Relaxed structures from a DFT study of N on O's site in a stack of amorphous HfO2 between Ru(0001) electrodes

They can include metastable forms and reference structures, such as a clean host or a free molecule. Learned potentials proposed many of the starting structures, and made any amorphous part.

A periodic cell (Hf43O86Ru75, net moment 0.9 μB), relaxed in HSE06:
204
Lattice="9.7515 0 0 0.3751 9.7442 0 0.8912 0.2495 27.3937" pbc="T T T"
Ru 4.928 1.584 0.023
Ru 2.95 3.425 0.035
Ru 9.426 0.277 0.09
Ru 2.275 0.9 0.104
Ru 7.519 2.233 0.106
Ru 5.7 4.098 0.072
Ru 8.267 4.725 0.123
Ru 9.032 7.335 0.065
Ru 1.9 8.091 0.052
Ru 0.362 2.781 0.165
Ru 2.661 5.012 2.01
Ru 5.271 5.662 2.038
Ru 3.413 7.585 2.037
Ru 6.039 8.233 2.033
Ru 3.786 0.425 2.075
Ru 6.396 1.077 2.063
Ru 4.525 3.043 2.061
Ru 9.789 4.348 2.142
Ru 7.893 6.289 2.083
Ru 0.78 6.927 2.055
Ru 8.637 8.87 2.08
Ru 1.539 9.535 2.09
Ru 9.025 1.733 2.153
Ru 1.899 2.385 2.169
Ru 7.15 3.668 2.168
Ru 9.383 0.196 4.212
Ru 2.297 0.843 4.202
Ru 4.91 1.515 4.194
Ru 7.517 2.14 4.219
Ru 0.39 2.83 4.208
Ru 3.034 3.528 4.192
Ru 5.631 4.16 4.176
Ru 8.29 4.781 4.215
Ru 1.196 5.443 4.196
Ru 3.783 6.056 4.194
Ru 6.397 6.724 4.199
Ru 9.039 7.372 4.213
Ru 1.899 8.015 4.213
Ru 4.541 8.672 4.197
Ru 7.141 9.309 4.199
Ru 1.898 2.371 6.239
Ru 3.76 0.401 6.335
Ru 6.396 1.071 6.337
Ru 9.021 1.718 6.327
Ru 4.521 3.067 6.316
Ru 7.109 3.677 6.303
Ru 9.779 4.354 6.323
Ru 7.907 6.257 6.316
Ru 0.772 6.935 6.348
Ru 3.408 7.58 6.317
Ru 6 8.229 6.343
Ru 1.51 9.528 6.325
Ru 2.662 4.992 6.373
Ru 5.286 5.638 6.365
Ru 8.635 8.881 6.362
Ru 4.928 1.59 8.322
Ru 7.436 2.185 8.319
Ru 0.468 2.819 8.268
Ru 3.012 3.404 8.328
Ru 1.919 8.059 8.331
Ru 2.265 0.853 8.377
Ru 5.647 4.101 8.352
Ru 8.305 4.619 8.364
Ru 1.179 5.448 8.425
Ru 6.492 6.749 8.411
Ru 8.986 7.344 8.375
Ru 4.481 8.67 8.411
Ru 7.061 9.381 8.397
Ru 9.398 0.169 8.453
Ru 3.789 6.065 8.475
O 1.748 2.35 9.911
O 7.692 7.12 10.244
O 8.785 3.568 10.27
O 6.489 0.299 10.457
O 1.281 5.342 10.576
O 9.232 0.256 10.741
O 3.731 5.937 10.742
Hf 2.148 7.339 10.895
Hf 8.936 5.548 10.954
Hf 2.845 3.891 11.113
Hf 5.701 6.346 11.069
Hf 4.529 0.263 11.176
Hf 9.778 2.122 11.182
O 4.106 2.222 11.541
Hf 8.15 8.786 11.48
O 7.02 4.973 11.599
O 9.947 7.418 11.63
O 3.039 9.079 11.665
O 5.895 8.208 11.827
O 1.305 3.244 12.237
O 3.563 4.301 12.917
O 9.24 4.965 12.928
O 2.286 7.046 13.104
O 8.012 7.124 13.098
O 9.223 1.831 13.249
O 5.385 6.123 13.159
O 4.521 0.373 13.291
O 7.676 9.55 13.353
Hf 4.407 2.512 13.71
O 6.266 3.151 13.672
Hf 7.256 4.842 13.691
Hf 10.065 6.72 13.734
Hf 2.875 9.341 13.764
O 2.298 1.614 13.878
Hf 6.256 7.99 13.915
Hf 0.868 3.012 14.289
Hf 3.614 5.915 14.295
O 10.489 8.817 14.361
O 1.516 5.062 14.557
O 4.295 7.997 14.582
Hf 8.459 0.66 14.78
O 8.638 3.955 15.22
O 6.809 6.235 15.16
O 4.271 4.278 15.274
O 4.413 1.662 15.671
O 9.598 6.673 15.78
O 9.924 1.627 15.911
O 6.466 8.711 15.87
O 2.717 9.518 15.856
O 2.63 6.811 16.137
O 7.348 1.588 16.183
O 1.969 3.184 16.227
O 8.895 8.991 16.446
Hf 1.164 8.383 16.524
Hf 4.691 9.526 16.471
Hf 1.376 5.176 16.642
Hf 7.635 7.125 16.752
Hf 4.065 3.222 16.944
Hf 7.986 3.423 17.024
O 5.977 3.633 17.686
O 5.371 6.553 17.703
Hf 1.038 1.984 17.766
O 3.104 4.842 17.809
Hf 7.504 0.333 17.925
O 9.961 3.98 17.892
O 7.898 5.414 17.865
O 5.532 0.705 17.982
O 1.06 6.73 18.053
O 3.898 8.817 18.139
O 3.053 1.859 18.241
O 1.096 9.678 18.159
Hf 3.396 6.844 18.382
O 8.557 2.016 18.453
O 7.54 8.164 18.5
Hf 6.058 5.233 19.018
Hf 4.359 0.8 19.659
Hf 9.61 5.557 19.673
O 2.482 7.615 20.047
O 4.317 6.038 20.065
O 8.66 9.807 20.056
Hf 1.07 9.058 20.208
O 1.556 4.865 20.3
O 7.379 6.195 20.254
O 8.527 3.988 20.382
O 9.547 7.475 20.432
O 5.561 8.755 20.411
O 10.43 1.592 20.454
O 6.156 1.45 20.644
O 5.724 4.085 20.665
Hf 7.509 8.171 20.7
Hf 8.381 2.041 20.818
O 3.238 9.761 20.81
O 3.627 2.503 20.899
Hf 3.177 4.576 21.349
Hf 4.048 7.784 21.416
Hf 7.059 5.066 22.006
Hf 2.048 1.462 22.102
Hf 5.344 2.453 22.233
O 5.9 6.868 22.226
O 1.257 9.3 22.23
O 7.34 3.055 22.463
O 8.894 5.705 22.549
O 2.946 6.267 22.459
O 2.017 3.458 22.74
O 7.763 8.587 22.75
O 8.885 1.303 22.756
O 4.766 4.26 22.941
O 3.999 1.171 23.029
O 4.08 8.343 23.41
Hf 9.469 9.135 23.585
O 6.943 5.335 24.124
O 1.735 1.291 24.183
O 10.371 7.421 24.153
Hf 6.162 7.453 24.185
Hf 8.004 2.239 24.365
O 6.004 2.379 24.424
Hf 2.643 6.908 24.355
O 9.366 3.689 24.523
Hf 9.119 5.801 24.482
Hf 3.548 0.242 24.784
Hf 1.648 3.256 24.787
Hf 5.333 4.284 24.969
O 1.599 5.337 25.129
O 4.594 6.292 25.099
O 8.468 0.443 25.196
O 7.899 7.335 25.266
O 5.667 9.079 25.316
O 3.563 3.482 25.356
O 2.637 8.587 25.45
Ru 4.674 6.314 27.329
Ru 7.387 6.975 27.34
Ru 1.966 5.609 27.358
Ru 5.452 8.957 27.382
Ru 8.111 9.635 27.366
